Relaxed surfaces of BaMgGa (P4/nmm)

Miller indices refer to the conventional cell with roughly a = 4.7 Å, c = 8.5 Å. A slab's termination, or an adsorbate's site, needn't be the most stable one. Unless it was free, the lattice is the bulk crystal's, which may come from another functional.

A (001) slab (4 Ba, 4 Ga and 4 Mg atoms), relaxed in r2SCAN:
12
Lattice="4.783 0 0 0 4.783 0 0 0 29.2384" pbc="T T F"
Ba 3.587 3.587 7.886
Ga 1.196 1.196 9.023
Mg 3.587 1.196 10.612
Mg 1.196 3.587 10.612
Ga 3.587 3.587 12.207
Ba 1.196 1.196 13.32
Ba 3.587 3.587 15.918
Ga 1.196 1.196 17.032
Mg 3.587 1.196 18.627
Mg 1.196 3.587 18.627
Ga 3.587 3.587 20.215
Ba 1.196 1.196 21.353
